Relaxed structures from a DFT study of Be on In's site at the In core of the 30° Shockley partial in InP (F-43m)

They can include metastable forms and reference structures, such as a clean host or a free molecule. Learned potentials proposed many of the starting structures, and made any amorphous part.

The defect in the dipole's cell (BeIn287P288, charge +1), relaxed in r2SCAN:
576
Lattice="22.3452 -20.4671 0.9988 21.172 20.4671 -0.9253 0 0 16.707" pbc="T T T"
P 13.005 9.786 -0.401
P 27.516 9.774 -0.25
In 15.431 10.637 -0.281
In 29.921 10.619 -0.341
P 15.458 13.205 -0.266
P 17.897 6.388 -0.224
P 25.149 6.371 -0.185
In 20.317 7.226 -0.186
In 27.556 7.219 -0.238
P 20.285 9.783 -0.207
In 22.7 10.626 -0.199
P 22.698 13.184 -0.166
In 17.887 14.044 -0.181
In 25.106 14.031 -0.198
P 22.825 2.967 -0.098
In 17.975 3.835 -0.149
In 25.231 3.816 -0.114
P 17.954 16.605 -0.096
P 25.127 16.588 -0.119
In 20.382 17.471 -0.069
In 15.863 0.439 0.039
In 22.953 0.415 0.034
P 13.525 -0.483 0.142
In 20.703 -2.987 0.175
In 13.55 -3.04 0.295
In 28.005 -2.955 0.258
P 30.524 -7.237 0.4
P 32.975 -3.76 0.397
In 11.177 -6.575 0.485
In 32.944 -6.344 0.497
P 11.228 -4.058 0.495
P 8.742 -7.303 0.619
In 6.347 -3.015 0.737
In 35.406 -2.909 0.834
P 6.388 -0.45 0.869
In 4.055 0.464 0.985
P 42.926 -0.435 1.078
In 40.53 0.433 1.133
P 35.562 -0.361 1.206
P 4.402 2.999 1.241
In 6.856 3.827 1.304
P 6.919 6.384 1.422
P 33.368 3.223 1.473
In 35.808 3.891 1.484
P 9.973 -0.642 1.633
P 35.959 6.437 1.554
In 9.358 7.198 1.619
P 11.893 2.918 1.72
In 31.18 7.226 1.653
P 31.141 9.785 1.721
In 11.793 10.662 1.669
In 14.305 3.822 1.848
In 28.897 3.827 1.85
P 14.245 6.38 1.767
P 28.774 6.386 1.839
P 16.652 9.79 1.817
In 26.316 10.623 1.844
P 21.529 6.377 1.91
In 16.669 7.229 1.852
In 23.942 7.221 1.902
P 23.906 9.778 1.887
In 19.074 10.632 1.879
P 19.089 13.192 1.909
P 26.305 13.18 1.876
In 21.506 14.044 1.93
P 31.264 -0.445 2.014
P 19.194 2.976 1.961
P 26.48 2.981 1.962
In 21.609 3.821 1.981
P 21.56 16.603 2.016
In 23.974 17.466 1.994
P 24.182 -0.438 2.127
In 12.244 0.405 2.145
In 19.359 0.427 2.141
In 26.574 0.431 2.104
In 21.923 -16.618 2.241
P 16.956 -0.428 2.189
P 19.51 -17.48 2.283
P 22 -14.061 2.33
In 24.417 -13.213 2.339
In 21.994 -6.391 2.342
P 21.933 -3.836 2.267
In 17.105 -2.982 2.301
In 24.344 -2.989 2.279
In 33.466 0.793 2.253
In 17.184 -13.191 2.392
P 24.442 -10.653 2.372
P 17.197 -10.639 2.425
In 19.604 -9.792 2.374
In 26.862 -9.81 2.419
P 19.583 -7.237 2.359
P 26.855 -7.249 2.389
In 14.751 -6.409 2.446
P 14.712 -3.851 2.409
P 29.235 -3.838 2.37
In 31.647 -2.944 2.41
In 29.274 -6.398 2.466
In 9.962 -3.109 2.477
P 31.725 -10.692 2.565
In 12.369 -9.829 2.562
P 12.357 -7.277 2.608
P 34.162 -7.226 2.608
In 7.538 -6.45 2.716
In 36.593 -6.396 2.814
P 7.559 -3.896 2.775
In 7.818 0.423 2.803
P 36.652 -3.831 2.893
In 39.099 -3.002 2.999
P 2.96 -0.44 3.09
In 0.572 0.436 3.139
P 39.338 -0.45 3.205
In 36.95 0.398 3.279
P 8.131 2.924 3.378
P 37.041 2.975 3.523
In 10.591 3.719 3.747
In 32.394 3.989 3.725
P 10.583 6.304 3.73
In 34.768 7.275 3.656
P 32.345 6.516 3.794
In 13 7.206 3.837
P 13.005 9.782 3.776
In 29.939 10.628 3.82
In 27.568 7.231 3.922
P 27.53 9.787 3.923
In 15.43 10.633 3.897
P 15.454 13.199 3.912
P 15.532 2.969 3.974
P 30.05 2.975 3.973
In 17.959 3.819 4.032
In 25.253 3.825 4.041
P 17.889 6.377 3.954
P 25.161 6.379 3.989
In 20.31 7.223 3.991
P 20.286 9.783 3.97
In 22.702 10.632 3.977
P 22.712 13.194 4.01
In 17.881 14.039 4
In 25.125 14.049 3.978
In 30.133 0.407 4.145
P 22.843 2.975 4.073
P 17.941 16.6 4.09
P 25.185 16.612 4.057
In 20.364 17.464 4.114
P 20.596 -0.433 4.219
P 27.749 -0.45 4.223
In 15.667 0.424 4.239
In 22.991 0.424 4.211
P 23.12 -17.475 4.325
In 25.544 -16.616 4.335
In 18.273 -16.621 4.366
P 25.624 -14.058 4.431
In 20.79 -13.208 4.423
P 23.207 -7.244 4.437
P 18.324 -3.837 4.383
P 25.566 -3.847 4.386
In 20.726 -2.985 4.352
In 27.981 -2.993 4.429
P 13.226 -0.438 4.37
P 18.38 -14.062 4.463
In 28.05 -13.214 4.501
P 28.088 -10.651 4.518
P 20.809 -10.649 4.459
In 16 -9.795 4.524
In 23.224 -9.802 4.456
P 15.978 -7.244 4.518
In 18.38 -6.391 4.45
In 25.625 -6.404 4.466
P 32.987 -3.734 4.547
In 13.477 -2.99 4.475
P 13.603 -10.651 4.62
In 30.515 -9.804 4.632
P 30.53 -7.228 4.571
In 11.114 -6.365 4.668
In 32.947 -6.322 4.663
P 11.059 -3.773 4.687
P 8.739 -7.279 4.792
In 6.433 -3.008 4.906
In 35.45 -2.972 4.993
P 6.725 -0.445 4.996
In 4.278 0.423 5.132
In 33.596 0.703 5.077
P 42.875 -0.443 5.272
In 40.493 0.436 5.329
P 35.822 -0.464 5.414
P 4.435 2.978 5.409
In 6.877 3.81 5.462
P 6.928 6.374 5.585
In 35.945 3.917 5.651
P 35.981 6.459 5.733
P 33.557 3.138 5.844
In 9.361 7.198 5.788
In 11.792 10.665 5.841
P 11.843 2.884 5.927
P 14.232 6.358 5.948
In 31.147 7.292 5.9
P 31.134 9.834 5.918
In 14.277 3.792 6.037
In 28.833 3.836 6.036
P 28.765 6.391 6.015
In 16.659 7.217 6.029
P 16.647 9.781 5.996
In 26.316 10.618 6.017
P 19.203 2.979 6.132
In 21.617 3.823 6.149
P 21.532 6.377 6.084
In 23.944 7.22 6.074
P 23.906 9.776 6.062
In 19.071 10.627 6.056
P 19.09 13.189 6.087
P 26.301 13.172 6.057
In 21.508 14.044 6.104
P 31.512 -0.362 6.225
P 26.439 2.972 6.151
P 21.565 16.604 6.187
In 23.979 17.476 6.155
P 16.976 -0.434 6.287
P 24.177 -0.441 6.324
In 19.372 0.428 6.278
In 26.569 0.422 6.301
P 19.488 -17.474 6.443
In 21.906 -16.614 6.413
P 21.995 -14.057 6.506
In 24.411 -13.201 6.516
P 24.444 -10.643 6.547
P 19.586 -7.232 6.544
In 21.997 -6.391 6.523
P 14.714 -3.855 6.535
P 21.933 -3.835 6.455
P 29.265 -3.817 6.535
In 17.106 -2.986 6.457
In 24.344 -2.992 6.46
In 17.21 -13.177 6.565
P 17.206 -10.627 6.609
In 19.614 -9.787 6.554
In 26.866 -9.801 6.598
P 26.867 -7.238 6.565
In 14.76 -6.409 6.604
In 29.289 -6.384 6.638
In 31.678 -2.9 6.564
In 12.105 0.398 6.565
P 31.726 -10.691 6.738
In 12.377 -9.82 6.698
P 12.362 -7.273 6.698
P 34.159 -7.224 6.777
In 7.535 -6.468 6.902
In 9.928 -3.108 6.916
In 36.596 -6.418 7.001
P 7.53 -3.917 6.995
P 36.654 -3.855 7.088
In 39.094 -3.002 7.187
P 2.984 -0.427 7.188
In 7.677 0.439 7.229
In 0.587 0.438 7.272
P 39.336 -0.449 7.429
In 36.974 0.47 7.484
P 8.087 2.959 7.578
P 9.931 -0.633 7.741
P 37.101 3.014 7.731
In 34.771 7.302 7.828
In 10.56 3.739 7.943
In 32.367 3.94 7.947
P 10.573 6.319 7.909
P 13.004 9.786 7.95
P 32.364 6.476 7.98
In 12.996 7.211 8.013
In 29.917 10.628 8.023
P 15.564 2.976 8.147
P 17.898 6.39 8.13
In 27.553 7.223 8.106
P 20.286 9.783 8.147
P 27.517 9.775 8.103
In 15.432 10.63 8.079
P 15.46 13.198 8.1
P 30.019 3.008 8.157
In 17.979 3.837 8.204
In 25.225 3.821 8.231
P 25.149 6.374 8.168
In 20.318 7.226 8.167
In 22.702 10.626 8.153
P 22.7 13.183 8.188
In 17.887 14.042 8.178
In 25.108 14.031 8.155
P 25.128 16.587 8.235
In 30.202 0.466 8.257
P 22.822 2.969 8.256
P 17.953 16.605 8.271
In 20.382 17.47 8.293
P 20.55 -0.428 8.403
P 27.826 -0.438 8.386
In 15.863 0.442 8.392
In 22.957 0.417 8.394
P 23.115 -17.473 8.492
In 25.546 -16.619 8.495
In 20.708 -2.981 8.529
P 13.525 -0.481 8.496
In 18.337 -16.607 8.563
P 18.394 -14.051 8.645
P 25.624 -14.061 8.597
In 20.803 -13.199 8.604
P 20.82 -10.642 8.638
In 23.234 -9.796 8.636
P 23.22 -7.238 8.615
In 18.367 -6.384 8.629
In 25.637 -6.395 8.642
P 18.301 -3.828 8.562
P 25.586 -3.836 8.561
In 13.551 -3.037 8.648
In 28.005 -2.99 8.596
In 28.055 -13.228 8.668
P 28.087 -10.661 8.693
In 15.989 -9.785 8.701
P 15.959 -7.231 8.7
P 30.524 -7.235 8.748
P 32.964 -3.752 8.722
P 13.578 -10.615 8.798
In 30.513 -9.812 8.808
In 11.179 -6.571 8.839
In 32.943 -6.343 8.839
P 11.229 -4.055 8.848
P 8.742 -7.296 8.978
In 6.349 -3.019 9.091
In 35.411 -3.01 9.162
P 6.388 -0.453 9.225
In 4.055 0.463 9.342
P 35.714 -0.448 9.537
P 42.93 -0.436 9.453
In 40.537 0.436 9.519
P 4.4 2.999 9.593
In 6.854 3.828 9.656
In 35.972 3.929 9.842
P 6.918 6.385 9.775
P 35.973 6.463 9.904
P 9.974 -0.643 9.985
In 33.55 0.687 9.952
In 9.357 7.198 9.972
In 11.792 10.661 10.02
P 11.894 2.918 10.073
P 33.551 3.165 10.099
P 14.245 6.381 10.12
In 31.157 7.27 10.091
P 31.139 9.815 10.1
In 14.306 3.822 10.201
In 28.818 3.848 10.249
P 28.765 6.397 10.196
In 16.67 7.228 10.208
P 16.652 9.789 10.177
P 23.907 9.778 10.241
In 19.075 10.63 10.233
In 26.316 10.623 10.2
P 26.307 13.179 10.23
P 19.197 2.978 10.316
P 26.435 2.97 10.329
In 21.612 3.823 10.338
P 21.529 6.377 10.264
In 23.941 7.222 10.258
P 19.091 13.191 10.266
In 21.508 14.042 10.285
In 23.977 17.465 10.349
P 31.383 -0.431 10.442
P 21.563 16.601 10.373
P 16.954 -0.426 10.542
P 24.2 -0.439 10.482
In 12.244 0.406 10.498
In 19.355 0.429 10.495
In 26.599 0.422 10.458
In 21.923 -16.616 10.6
P 21.938 -3.833 10.622
In 24.35 -2.991 10.633
P 19.504 -17.474 10.651
P 22 -14.059 10.687
In 17.21 -13.178 10.743
In 24.418 -13.21 10.694
P 24.445 -10.65 10.727
In 19.614 -9.787 10.728
P 19.588 -7.232 10.712
P 26.862 -7.243 10.743
In 21.999 -6.389 10.696
P 29.251 -3.829 10.72
In 17.106 -2.979 10.656
P 17.204 -10.628 10.778
In 26.866 -9.807 10.773
In 14.754 -6.404 10.802
In 29.284 -6.397 10.819
P 14.712 -3.847 10.764
In 9.963 -3.109 10.832
In 31.679 -2.985 10.773
P 31.724 -10.691 10.918
In 12.377 -9.82 10.924
P 12.359 -7.271 10.964
P 34.157 -7.225 10.958
In 7.54 -6.453 11.078
P 7.561 -3.898 11.131
In 36.59 -6.404 11.18
In 7.821 0.424 11.155
P 36.634 -3.83 11.27
In 39.083 -3.003 11.358
P 2.964 -0.441 11.45
In 0.577 0.437 11.505
P 39.277 -0.439 11.579
In 36.92 0.499 11.667
P 8.132 2.925 11.729
P 37.054 3.035 11.953
In 34.775 7.265 12.026
In 10.592 3.72 12.1
P 10.583 6.305 12.083
P 13.005 9.783 12.128
P 32.363 6.458 12.174
In 13.001 7.207 12.19
In 29.939 10.625 12.211
P 15.531 2.969 12.327
In 32.357 3.927 12.283
P 17.889 6.375 12.308
P 25.157 6.38 12.345
In 20.31 7.222 12.346
In 27.561 7.236 12.295
P 20.287 9.781 12.324
P 27.528 9.789 12.281
In 15.429 10.636 12.255
In 22.703 10.631 12.331
P 15.451 13.206 12.277
In 25.126 14.047 12.332
P 22.842 2.975 12.435
P 30.002 3.007 12.356
In 17.959 3.817 12.387
In 25.25 3.828 12.427
P 22.715 13.191 12.364
In 17.88 14.042 12.353
P 17.935 16.605 12.444
P 25.189 16.61 12.41
In 30.152 0.476 12.52
In 20.362 17.463 12.468
P 20.594 -0.435 12.568
P 27.792 -0.448 12.575
In 15.664 0.423 12.594
In 22.987 0.424 12.556
P 23.122 -17.474 12.682
In 25.547 -16.615 12.689
P 18.324 -3.839 12.737
P 25.577 -3.84 12.74
In 20.726 -2.987 12.705
P 13.224 -0.439 12.724
In 18.31 -16.603 12.756
P 25.623 -14.058 12.786
P 18.382 -14.048 12.827
In 20.796 -13.201 12.781
P 20.812 -10.643 12.817
In 23.227 -9.797 12.812
P 23.212 -7.238 12.792
In 18.379 -6.394 12.804
In 25.631 -6.399 12.821
In 13.476 -2.991 12.831
In 27.996 -2.997 12.786
In 28.049 -13.215 12.855
P 28.086 -10.652 12.874
In 15.998 -9.8 12.88
P 15.976 -7.249 12.873
P 30.523 -7.232 12.93
P 32.964 -3.76 12.925
P 13.599 -10.661 12.977
In 30.513 -9.809 12.987
In 11.115 -6.368 13.028
In 32.944 -6.351 13.025
P 11.059 -3.776 13.043
P 8.739 -7.283 13.158
In 6.435 -3.007 13.259
P 6.732 -0.445 13.349
In 35.4 -2.964 13.355
In 4.287 0.423 13.485
P 42.854 -0.442 13.626
P 35.638 -0.393 13.724
In 40.47 0.441 13.692
P 4.439 2.979 13.761
In 6.881 3.811 13.815
P 6.93 6.374 13.938
In 35.873 3.927 14.087
P 35.961 6.461 14.113
In 9.362 7.199 14.142
In 11.794 10.662 14.198
In 33.512 0.802 14.322
P 11.843 2.883 14.28
P 14.231 6.358 14.302
In 31.184 7.212 14.334
P 16.648 9.78 14.349
P 31.143 9.772 14.282
In 14.277 3.792 14.39
P 21.53 6.375 14.439
P 28.764 6.395 14.372
In 16.658 7.216 14.383
In 23.942 7.219 14.433
P 23.904 9.775 14.416
In 19.071 10.627 14.408
In 26.312 10.617 14.377
P 19.091 13.189 14.436
P 26.299 13.172 14.412
P 19.199 2.975 14.487
P 26.469 2.98 14.52
P 33.433 3.273 14.515
In 21.612 3.821 14.508
In 28.874 3.847 14.51
In 21.509 14.042 14.456
P 21.568 16.603 14.536
In 23.981 17.475 14.506
P 16.974 -0.439 14.639
P 31.373 -0.427 14.639
In 19.369 0.424 14.63
In 26.561 0.43 14.646
P 24.173 -0.44 14.664
P 19.502 -17.475 14.822
In 21.918 -16.612 14.775
P 21.934 -3.836 14.807
In 17.103 -2.992 14.812
In 24.346 -2.991 14.815
P 21.995 -14.056 14.863
In 17.195 -13.184 14.933
In 24.411 -13.201 14.871
P 24.442 -10.643 14.903
In 19.607 -9.79 14.911
P 19.582 -7.235 14.898
P 26.861 -7.239 14.922
In 21.995 -6.391 14.878
P 14.711 -3.863 14.89
P 29.249 -3.824 14.905
In 12.105 0.398 14.92
P 17.197 -10.633 14.966
In 26.865 -9.802 14.954
In 14.755 -6.42 14.961
In 29.283 -6.393 15.003
In 31.674 -2.976 14.975
P 31.727 -10.691 15.093
In 12.37 -9.841 15.065
P 12.359 -7.291 15.053
P 34.159 -7.226 15.14
In 7.531 -6.463 15.261
P 7.529 -3.914 15.35
In 9.927 -3.108 15.271
In 36.586 -6.384 15.355
P 36.625 -3.811 15.45
In 39.079 -2.998 15.538
P 2.988 -0.428 15.535
In 0.591 0.437 15.616
In 7.68 0.441 15.582
P 39.261 -0.439 15.765
In 36.888 0.476 15.888
P 8.089 2.961 15.932
P 9.932 -0.633 16.096
P 37.081 3.017 16.115
In 34.671 7.221 16.214
In 10.561 3.739 16.297
P 32.345 6.178 16.339
P 10.574 6.319 16.262
Be 32.32 3.956 16.403
In 12.997 7.211 16.368
P 15.561 2.974 16.5
P 30.269 3.12 16.511
P 27.793 -0.404 16.73
In 30.144 0.578 16.668
P 23.128 -17.476 16.847
In 25.555 -16.618 16.848
P 20.547 -0.434 16.753
In 18.314 -16.607 16.924
P 18.296 -3.839 16.915
P 25.59 -3.826 16.916
P 18.387 -14.053 17.004
P 25.627 -14.061 16.951
In 20.796 -13.201 16.96
In 28.057 -13.229 17.022
P 28.088 -10.662 17.047
P 20.817 -10.644 16.993
In 23.23 -9.795 16.991
P 23.219 -7.236 16.969
In 18.355 -6.398 16.983
In 25.636 -6.387 16.998
In 15.959 -9.819 17.06
P 15.948 -7.256 17.054
P 13.552 -10.676 17.157
In 30.513 -9.814 17.163
